Relaxed surfaces of ZrMo2O8 (C2/c)

Miller indices refer to the conventional cell with roughly a = 11.4 Å, b = 7.9 Å, c = 7.5 Å, beta = 122.3°. A slab's termination, or an adsorbate's site, needn't be the most stable one. Unless it was free, the lattice is the bulk crystal's, which may come from another functional.

A (110) slab (8 Mo, 32 O and 4 Zr atoms), relaxed in r2SCAN:
44
Lattice="6.9744 0 0 -3.2892 6.7185 0 0 0 30.8648" pbc="T T F"
O 0.25 4.706 8.052
Mo 0.216 4.843 9.722
O 3.6 2.763 10.195
O -1.307 5.683 10.29
O 1.499 5.919 10.254
O 0.308 3.184 10.551
Mo 3.795 2.598 11.841
O 3.373 5.8 11.941
O 5.531 1.5 12.128
O 3.288 0.734 12.201
O -1.873 3.853 12.332
Zr -1.571 6.019 12.286
O 0.363 5.055 12.529
Mo 1.775 6.356 12.478
Zr 0.13 2.916 12.557
O 2.261 3.145 12.562
O 0.82 1.052 13.475
O 2.066 6.349 14.147
O -1.67 5.594 14.352
O -0.315 3.36 14.627
O 3.978 3.184 14.955
Mo 0.868 0.506 15.298
Mo -1.678 4.011 15.566
O 2.186 1.333 15.91
O -0.496 1.157 16.237
O -2.43 5.642 16.512
O 0.808 4.886 16.718
O -1.631 3.465 17.39
O 3.903 1.373 18.303
Zr 6.034 1.602 18.308
O 2.511 6.181 18.336
Mo 1.1 4.88 18.387
O 1.062 0.665 18.533
Zr -2.529 5.217 18.579
O 0.633 3.018 18.736
O 2.875 3.783 18.664
O -0.498 5.436 18.924
Mo 2.369 1.92 19.024
O 5.856 1.333 20.313
O 1.376 5.317 20.611
O 4.181 5.553 20.574
O 2.564 1.755 20.67
Mo 2.659 6.393 21.143
O 2.625 6.53 22.813

A (001) slab (8 Mo, 32 O and 4 Zr atoms), relaxed in r2SCAN:
44
Lattice="6.9744 0 0 -2.4786 6.5191 0 0 0 26.869" pbc="T T F"
O 0.402 2.901 7.438
O 5.045 4.763 7.622
O 3.331 2.71 8.324
O 2.104 5.107 8.272
O 2.092 0.327 8.439
Mo 0.872 1.683 8.653
Mo 3.677 4.322 8.712
Zr 0.03 4.805 8.687
O 6.47 0.757 8.98
O 0.886 3.036 9.914
O -1.581 4.276 9.919
O 3.187 4.268 10.667
O 0.688 5.48 10.689
O 4.796 1.164 11.353
O 2.107 1.509 11.56
Mo 4.9 4.178 11.815
Mo 3.421 0.352 11.876
Zr 1.571 3.555 11.884
O -0.545 3.342 12.149
O -1.771 5.742 12.347
O 3.585 3.47 12.94
O 1.528 5.329 13.039
O 3.383 0.905 13.83
O 1.325 2.764 13.929
O 6.682 0.491 14.522
O 5.456 2.892 14.72
Zr 3.339 2.678 14.985
Mo 1.489 5.882 14.993
Mo 0.01 2.055 15.054
O 2.804 4.724 15.309
O 0.114 5.07 15.516
O 4.222 0.753 16.18
O 1.724 1.966 16.202
O -0.483 1.957 16.95
O 4.024 3.197 16.955
O -1.559 5.476 17.889
Zr 4.88 1.428 18.182
Mo 1.234 1.911 18.157
Mo 4.038 4.55 18.216
O 2.818 5.906 18.43
O 1.58 3.523 18.545
O 2.806 1.127 18.597
O -0.134 1.47 19.247
O 4.508 3.333 19.431

A (11-1) slab (8 Mo, 32 O and 4 Zr atoms), relaxed in r2SCAN:
44
Lattice="6.9744 0 0 -0.8106 7.6198 0 0 0 25.1393" pbc="T T F"
O 2.828 0.972 7.358
O 0.154 0.684 7.537
O 3.459 4.542 7.6
O -0.463 4.71 7.891
Mo 1.556 0.817 8.458
Zr 1.599 4.741 8.639
Mo 4.913 4.572 8.738
O 1.506 2.732 9.1
O 1.012 6.647 9.157
O 5.054 3.074 9.475
O 4.227 0.405 9.884
O 3.224 5.157 9.916
O 5.441 5.935 10.049
O 0.958 0.891 10.507
O 0.682 4.504 10.579
Mo 3.696 6.739 10.923
Mo 0.873 2.709 11.131
Zr 0.088 6.556 11.308
O 2.139 6.606 11.791
O 5.082 7.319 12.03
O 6.449 2.407 12.161
O 2.173 2.75 12.203
O 3.991 4.87 12.936
O -0.285 5.213 12.978
O 1.081 0.301 13.109
O 4.025 1.014 13.349
Zr 6.075 1.064 13.831
Mo 5.291 4.91 14.008
Mo 2.468 0.881 14.216
O 5.482 3.116 14.56
O 5.206 6.729 14.633
O 0.723 1.685 15.091
O 2.939 2.463 15.223
O 1.936 7.215 15.256
O 1.11 4.546 15.664
O 5.152 0.973 15.982
O 4.658 4.888 16.039
Mo 1.251 3.048 16.401
Zr 4.565 2.878 16.5
Mo 4.608 6.803 16.682
O 6.627 2.91 17.248
O 2.705 3.078 17.539
O 6.01 6.936 17.602
O 3.335 6.647 17.781

A (22-1) slab (16 Mo, 64 O and 8 Zr atoms), relaxed in r2SCAN:
88
Lattice="6.9744 0 0 2.8746 12.8024 0 0 0 32.1698" pbc="T T F"
O 3.674 2.846 7.548
O 0.332 0.115 8.504
O 3.72 0.406 9.125
Mo 3.671 2.272 9.123
O 4.664 10.94 9.866
O 2.178 2.857 10.01
O 4.973 3.041 10.009
Mo 3.361 12.176 9.998
O 8.621 11.846 10.544
Zr 6.504 11.891 10.654
O 6.945 9.732 10.842
O 1.61 0.404 11.006
O 3.76 6.321 11.535
O 6.812 2.22 11.569
O 3.921 1.253 11.68
Zr 1.875 2.29 11.94
O 7.236 6.897 12.176
Mo 5.192 2.479 12.267
Mo 7.042 8.695 12.296
O 3.435 3.584 12.509
O 5.659 4.408 12.713
O 5.971 11.615 12.66
O 3.246 11.486 12.853
Mo 3.866 5.462 12.96
O 5.513 8.884 13.189
O 8.246 9.332 13.346
O 1.834 1.028 13.601
O 2.24 5.635 13.701
O 5.497 1.842 13.809
Zr 7.099 5.456 13.822
Mo 4.593 11.868 13.776
O 0.901 3.33 13.866
O 5.05 6.382 14.048
O 3.188 8.175 14.79
O 7.283 7.317 14.888
O 4.651 10.551 15.064
O 7.063 12.145 15.093
Mo 0.938 1.983 15.197
Zr 5.245 8.36 15.195
O 0.918 0.004 15.446
Mo 8.627 8.397 15.648
O 6.565 4.815 15.782
O 3.909 4.516 16.026
O 6.902 9.472 15.977
O 2.254 2.39 16.144
O 9.111 10.236 16.193
O 6.573 2.091 16.388
Mo 7.386 11.311 16.522
O 5.246 6.902 16.724
Mo 5.226 4.923 16.973
Zr 3.794 11.348 16.975
O 1.976 7.564 17.077
O 4.388 9.157 17.106
O 8.729 12.391 17.281
O 5.85 11.534 17.38
O 1.113 0.524 18.122
Zr 6.039 1.449 18.348
O 5.262 3.576 18.304
O 7.641 5.064 18.36
Mo 4.446 7.84 18.394
O 3.924 1.271 18.468
O 4.329 5.878 18.569
O 7.767 10.376 18.823
O 3.525 10.824 18.98
Mo 2.298 1.444 19.21
O 5.792 8.223 19.317
O 7.479 2.498 19.457
O 3.067 8.093 19.51
O 2.729 3.322 19.661
Mo 7.947 4.427 19.903
Mo 8.971 11.013 19.874
O 5.902 0.009 19.994
Zr 4.289 4.616 20.23
O 2.242 5.653 20.49
O 2.404 0.585 20.635
O 6.326 4.686 20.6
O 4.554 6.502 21.164
O 9.068 9.977 21.328
Zr 2.534 7.817 21.516
O 7.391 7.862 21.626
O 1.191 3.865 22.161
O 3.986 4.049 22.16
Mo 5.677 7.532 22.172
O 4.375 8.768 22.304
Mo 2.493 4.634 23.047
O 2.444 6.5 23.045
O 5.831 6.791 23.666
O 2.49 4.06 24.622
